Relaxed structures from a DFT study of CH3CH2CH2 adsorbed on Hf/N-terminated HfN(100)

They can include metastable forms and reference structures, such as a clean host or a free molecule. Learned potentials proposed many of the starting structures, and made any amorphous part.

A slab (C3H7Hf40N40), relaxed in rev-vdW-DF2 with the first 40 atoms held:
90
Lattice="10.1277 0 0 0 10.1277 0 0 0 25" pbc="T T F"
N 0.01 0 6
Hf 5.074 0 6
N 3.048 1.013 6
Hf 8.112 1.013 6
Hf 1.023 2.026 6
N 6.087 2.026 6
Hf 4.061 3.038 6
N 9.125 3.038 6
N 2.035 4.051 6
Hf 7.099 4.051 6
Hf 0.01 5.064 6
N 5.074 5.064 6
Hf 3.048 6.077 6
N 8.112 6.077 6
N 1.023 7.089 6
Hf 6.087 7.089 6
N 4.061 8.102 6
Hf 9.125 8.102 6
Hf 2.035 9.115 6
N 7.099 9.115 6
Hf 0.01 0 8.265
N 5.074 0 8.265
Hf 3.048 1.013 8.265
N 8.112 1.013 8.265
N 1.023 2.026 8.265
Hf 6.087 2.026 8.265
N 4.061 3.038 8.265
Hf 9.125 3.038 8.265
Hf 2.035 4.051 8.265
N 7.099 4.051 8.265
N 0.01 5.064 8.265
Hf 5.074 5.064 8.265
N 3.048 6.077 8.265
Hf 8.112 6.077 8.265
Hf 1.023 7.089 8.265
N 6.087 7.089 8.265
Hf 4.061 8.102 8.265
N 9.125 8.102 8.265
N 2.035 9.115 8.265
Hf 7.099 9.115 8.265
Hf 8.11 1.012 10.53
Hf 1.024 2.028 10.528
Hf 4.067 3.038 10.528
Hf 7.113 4.076 10.53
Hf 10.115 5.083 10.532
Hf 3.043 6.08 10.534
N 1.021 7.089 10.548
Hf 6.111 7.076 10.531
Hf 9.115 8.074 10.533
Hf 2.029 9.11 10.534
Hf 5.071 10.125 10.529
N 3.047 1.011 10.551
N 6.092 2.033 10.559
N 9.126 3.041 10.557
N 2.028 4.056 10.556
N 5.075 5.066 10.559
N 8.111 6.076 10.562
N 4.068 8.098 10.559
N 7.101 9.112 10.56
N 0.004 10.12 10.556
Hf 0.013 0.006 12.705
Hf 3.047 1.013 12.712
Hf 6.084 2.022 12.71
Hf 9.127 3.031 12.71
Hf 2.04 4.045 12.705
Hf 5.067 5.061 12.712
Hf 1.024 7.087 12.728
Hf 4.055 8.105 12.709
Hf 7.095 9.125 12.713
N 7.096 4.048 12.828
N 0.016 5.054 12.811
N 6.083 7.094 12.829
N 9.12 8.11 12.816
N 8.111 1.013 12.852
N 1.024 2.029 12.853
N 4.064 3.037 12.852
N 3.05 6.074 12.855
N 2.031 9.12 12.852
N 5.071 10.124 12.853
Hf 8.118 6.08 12.966
H 0.611 7.646 14.947
C 8.201 5.994 15.271
H 8.527 4.959 15.52
H 0.774 5.955 15.592
H 7.148 6.039 15.619
C 0.401 6.969 15.808
H 8.644 7.995 16.01
C 9.029 6.964 16.126
H 1.008 7.385 16.628
H 8.924 6.732 17.204

A slab (C3H7Hf40N40), relaxed in rev-vdW-DF2 with the first 40 atoms held:
90
Lattice="10.1277 0 0 0 10.1277 0 0 0 25" pbc="T T F"
N 0.01 0 6
Hf 5.074 0 6
N 3.048 1.013 6
Hf 8.112 1.013 6
Hf 1.023 2.026 6
N 6.087 2.026 6
Hf 4.061 3.038 6
N 9.125 3.038 6
N 2.035 4.051 6
Hf 7.099 4.051 6
Hf 0.01 5.064 6
N 5.074 5.064 6
Hf 3.048 6.077 6
N 8.112 6.077 6
N 1.023 7.089 6
Hf 6.087 7.089 6
N 4.061 8.102 6
Hf 9.125 8.102 6
Hf 2.035 9.115 6
N 7.099 9.115 6
Hf 0.01 0 8.265
N 5.074 0 8.265
Hf 3.048 1.013 8.265
N 8.112 1.013 8.265
N 1.023 2.026 8.265
Hf 6.087 2.026 8.265
N 4.061 3.038 8.265
Hf 9.125 3.038 8.265
Hf 2.035 4.051 8.265
N 7.099 4.051 8.265
N 0.01 5.064 8.265
Hf 5.074 5.064 8.265
N 3.048 6.077 8.265
Hf 8.112 6.077 8.265
Hf 1.023 7.089 8.265
N 6.087 7.089 8.265
Hf 4.061 8.102 8.265
N 9.125 8.102 8.265
N 2.035 9.115 8.265
Hf 7.099 9.115 8.265
Hf 5.073 0.002 10.53
Hf 8.136 0.999 10.53
Hf 1.008 2.001 10.531
Hf 4.058 3.041 10.53
Hf 7.099 4.046 10.529
Hf 0.014 5.07 10.535
Hf 3.044 6.083 10.533
N 1.023 7.091 10.549
Hf 6.09 7.088 10.528
Hf 9.143 8.126 10.534
Hf 2.007 9.124 10.532
N 0.009 0.001 10.562
N 3.045 1.011 10.558
N 6.093 2.021 10.559
N 9.127 3.038 10.559
N 2.031 4.044 10.559
N 5.073 5.065 10.551
N 8.117 6.084 10.556
N 4.054 8.108 10.556
N 7.102 9.114 10.559
Hf 3.056 1.015 12.71
Hf 6.082 2.03 12.709
Hf 9.122 3.045 12.712
Hf 2.039 4.056 12.709
Hf 5.074 5.065 12.712
Hf 8.106 6.073 12.704
Hf 1.025 7.089 12.729
Hf 4.067 8.099 12.705
Hf 7.09 9.113 12.712
N 8.109 1.015 12.829
N 1.025 2.03 12.829
N 9.114 8.101 12.816
N 2.046 9.115 12.811
N 5.073 0.001 12.852
N 4.057 3.04 12.854
N 7.098 4.048 12.853
N 0.006 5.061 12.851
N 3.052 6.081 12.856
N 6.09 7.089 12.854
Hf 0.01 10.121 12.966
H 0.315 7.062 14.945
C 0.118 10.094 15.272
H 1.138 0.322 15.535
H 9.574 0.78 15.618
H 1.761 7.955 15.589
C 0.726 7.643 15.803
H 8.9 8.535 15.986
C 9.954 8.844 16.117
H 0.759 6.911 16.626
H 10.064 9.061 17.197

A slab (C3H7Hf40N40), relaxed in rev-vdW-DF2 with the first 40 atoms held:
90
Lattice="10.1277 0 0 0 10.1277 0 0 0 25" pbc="T T F"
N 0.01 0 6
Hf 5.074 0 6
N 3.048 1.013 6
Hf 8.112 1.013 6
Hf 1.023 2.026 6
N 6.087 2.026 6
Hf 4.061 3.038 6
N 9.125 3.038 6
N 2.035 4.051 6
Hf 7.099 4.051 6
Hf 0.01 5.064 6
N 5.074 5.064 6
Hf 3.048 6.077 6
N 8.112 6.077 6
N 1.023 7.089 6
Hf 6.087 7.089 6
N 4.061 8.102 6
Hf 9.125 8.102 6
Hf 2.035 9.115 6
N 7.099 9.115 6
Hf 0.01 0 8.265
N 5.074 0 8.265
Hf 3.048 1.013 8.265
N 8.112 1.013 8.265
N 1.023 2.026 8.265
Hf 6.087 2.026 8.265
N 4.061 3.038 8.265
Hf 9.125 3.038 8.265
Hf 2.035 4.051 8.265
N 7.099 4.051 8.265
N 0.01 5.064 8.265
Hf 5.074 5.064 8.265
N 3.048 6.077 8.265
Hf 8.112 6.077 8.265
Hf 1.023 7.089 8.265
N 6.087 7.089 8.265
Hf 4.061 8.102 8.265
N 9.125 8.102 8.265
N 2.035 9.115 8.265
Hf 7.099 9.115 8.265
Hf 5.088 0.025 10.53
Hf 8.089 1.033 10.532
Hf 1.017 2.03 10.534
Hf 4.085 3.025 10.531
N 9.123 3.038 10.548
Hf 7.09 4.023 10.534
Hf 0.003 5.058 10.534
Hf 3.046 6.075 10.528
Hf 6.085 7.089 10.53
Hf 9.126 8.105 10.528
Hf 2.041 9.115 10.528
N 0.002 0.005 10.556
N 3.049 1.015 10.559
N 6.086 2.026 10.562
N 2.042 4.047 10.559
N 5.075 5.061 10.56
N 8.106 6.07 10.556
N 1.021 7.088 10.551
N 4.066 8.11 10.559
N 7.101 9.118 10.557
Hf 3.042 1.01 12.712
Hf 9.127 3.036 12.73
Hf 2.03 4.054 12.709
Hf 5.07 5.074 12.713
Hf 8.115 6.083 12.705
Hf 1.022 7.09 12.711
Hf 4.058 8.099 12.71
Hf 7.101 9.108 12.71
Hf 0.014 10.122 12.704
N 8.118 1.002 12.81
N 4.058 3.043 12.829
N 7.095 4.059 12.815
N 5.07 10.125 12.828
N 1.024 2.023 12.855
N 0.006 5.07 12.852
N 3.046 6.074 12.853
N 6.085 7.09 12.852
N 9.126 8.106 12.853
N 2.039 9.114 12.852
Hf 6.093 2.03 12.965
H 8.73 3.622 14.931
C 6.187 1.953 15.27
H 6.506 0.918 15.524
H 8.89 1.913 15.53
H 5.138 2.01 15.627
C 8.527 2.924 15.776
H 6.647 3.953 16.003
C 7.03 2.921 16.114
H 9.147 3.318 16.597
H 6.94 2.691 17.193

A slab (C3H7Hf40N40), relaxed in rev-vdW-DF2 with the first 40 atoms held:
90
Lattice="10.1277 0 0 0 10.1277 0 0 0 25" pbc="T T F"
N 0.01 0 6
Hf 5.074 0 6
N 3.048 1.013 6
Hf 8.112 1.013 6
Hf 1.023 2.026 6
N 6.087 2.026 6
Hf 4.061 3.038 6
N 9.125 3.038 6
N 2.035 4.051 6
Hf 7.099 4.051 6
Hf 0.01 5.064 6
N 5.074 5.064 6
Hf 3.048 6.077 6
N 8.112 6.077 6
N 1.023 7.089 6
Hf 6.087 7.089 6
N 4.061 8.102 6
Hf 9.125 8.102 6
Hf 2.035 9.115 6
N 7.099 9.115 6
Hf 0.01 0 8.265
N 5.074 0 8.265
Hf 3.048 1.013 8.265
N 8.112 1.013 8.265
N 1.023 2.026 8.265
Hf 6.087 2.026 8.265
N 4.061 3.038 8.265
Hf 9.125 3.038 8.265
Hf 2.035 4.051 8.265
N 7.099 4.051 8.265
N 0.01 5.064 8.265
Hf 5.074 5.064 8.265
N 3.048 6.077 8.265
Hf 8.112 6.077 8.265
Hf 1.023 7.089 8.265
N 6.087 7.089 8.265
Hf 4.061 8.102 8.265
N 9.125 8.102 8.265
N 2.035 9.115 8.265
Hf 7.099 9.115 8.265
Hf 8.11 1.014 10.528
Hf 1.026 2.021 10.534
Hf 4.058 3.035 10.535
Hf 7.1 4.056 10.528
Hf 0.013 5.06 10.529
Hf 3.062 6.098 10.533
Hf 6.063 7.1 10.532
Hf 9.125 8.1 10.53
Hf 2.062 9.103 10.528
Hf 5.058 10.104 10.526
N 3.05 1.01 10.557
N 6.082 2.017 10.558
N 9.126 3.037 10.55
N 2.04 4.057 10.559
N 5.073 5.064 10.559
N 8.106 6.08 10.557
N 1.026 7.09 10.558
N 4.061 8.103 10.564
N 7.096 9.116 10.558
N 0.018 10.121 10.557
Hf 0.005 0.002 12.706
Hf 3.048 1.014 12.729
Hf 6.092 2.029 12.707
Hf 9.126 3.036 12.712
Hf 2.034 4.045 12.71
Hf 5.077 5.055 12.715
Hf 8.116 6.073 12.709
Hf 1.013 7.084 12.711
Hf 7.108 9.115 12.709
N 5.087 0.004 12.793
N 3.045 6.073 12.839
N 6.088 7.087 12.837
N 2.024 9.113 12.796
N 8.109 1.012 12.853
N 1.022 2.018 12.859
N 4.065 3.038 12.855
N 7.101 4.053 12.853
N 0.013 5.061 12.854
N 9.126 8.1 12.853
Hf 4.059 8.101 12.952
H 3.669 0.502 15.042
C 4.016 8.48 15.233
H 2.224 9.678 15.481
H 5.071 8.523 15.58
C 3.309 9.766 15.671
H 3.568 7.631 15.788
C 3.532 0.063 17.126
H 4.604 0.216 17.326
H 2.999 0.995 17.373
H 3.178 9.402 17.808

A slab (C3H7Hf40N40), relaxed in rev-vdW-DF2 with the first 40 atoms held:
90
Lattice="10.1277 0 0 0 10.1277 0 0 0 25" pbc="T T F"
N 0.01 0 6
Hf 5.074 0 6
N 3.048 1.013 6
Hf 8.112 1.013 6
Hf 1.023 2.026 6
N 6.087 2.026 6
Hf 4.061 3.038 6
N 9.125 3.038 6
N 2.035 4.051 6
Hf 7.099 4.051 6
Hf 0.01 5.064 6
N 5.074 5.064 6
Hf 3.048 6.077 6
N 8.112 6.077 6
N 1.023 7.089 6
Hf 6.087 7.089 6
N 4.061 8.102 6
Hf 9.125 8.102 6
Hf 2.035 9.115 6
N 7.099 9.115 6
Hf 0.01 0 8.265
N 5.074 0 8.265
Hf 3.048 1.013 8.265
N 8.112 1.013 8.265
N 1.023 2.026 8.265
Hf 6.087 2.026 8.265
N 4.061 3.038 8.265
Hf 9.125 3.038 8.265
Hf 2.035 4.051 8.265
N 7.099 4.051 8.265
N 0.01 5.064 8.265
Hf 5.074 5.064 8.265
N 3.048 6.077 8.265
Hf 8.112 6.077 8.265
Hf 1.023 7.089 8.265
N 6.087 7.089 8.265
Hf 4.061 8.102 8.265
N 9.125 8.102 8.265
N 2.035 9.115 8.265
Hf 7.099 9.115 8.265
Hf 5.076 0 10.53
Hf 8.115 1.015 10.529
Hf 1.029 2.031 10.534
Hf 4.071 3.066 10.533
N 2.037 4.052 10.549
Hf 7.076 4.065 10.531
Hf 0.015 5.06 10.534
Hf 3.072 6.057 10.532
Hf 6.073 7.065 10.53
Hf 9.12 8.102 10.528
Hf 2.034 9.112 10.528
N 0.012 0.001 10.551
N 3.054 1.02 10.556
N 6.085 2.029 10.56
N 9.118 3.042 10.559
N 5.075 5.064 10.562
N 8.111 6.075 10.559
N 1.03 7.085 10.556
N 4.06 8.099 10.557
N 7.095 9.108 10.559
Hf 0.011 -0.001 12.712
Hf 3.046 1.006 12.705
Hf 6.091 2.015 12.713
Hf 9.131 3.036 12.709
Hf 2.034 4.053 12.729
Hf 8.119 6.079 12.712
Hf 1.019 7.095 12.705
Hf 4.06 8.109 12.71
Hf 7.103 9.118 12.71
N 4.066 3.03 12.815
N 7.103 4.046 12.829
N 3.043 6.087 12.811
N 6.091 7.092 12.829
N 5.075 -0.001 12.852
N 8.115 1.016 12.853
N 1.027 2.02 12.852
N 0.009 5.066 12.855
N 9.122 8.103 12.852
N 2.035 9.111 12.853
Hf 5.069 5.059 12.966
H 2.45 3.48 14.944
C 4.987 5.138 15.271
H 4.659 6.17 15.526
H 6.04 5.092 15.618
H 2.287 5.17 15.591
C 2.661 4.155 15.805
H 4.548 3.131 16
C 4.161 4.161 16.122
H 2.055 3.738 16.625
H 4.266 4.387 17.201
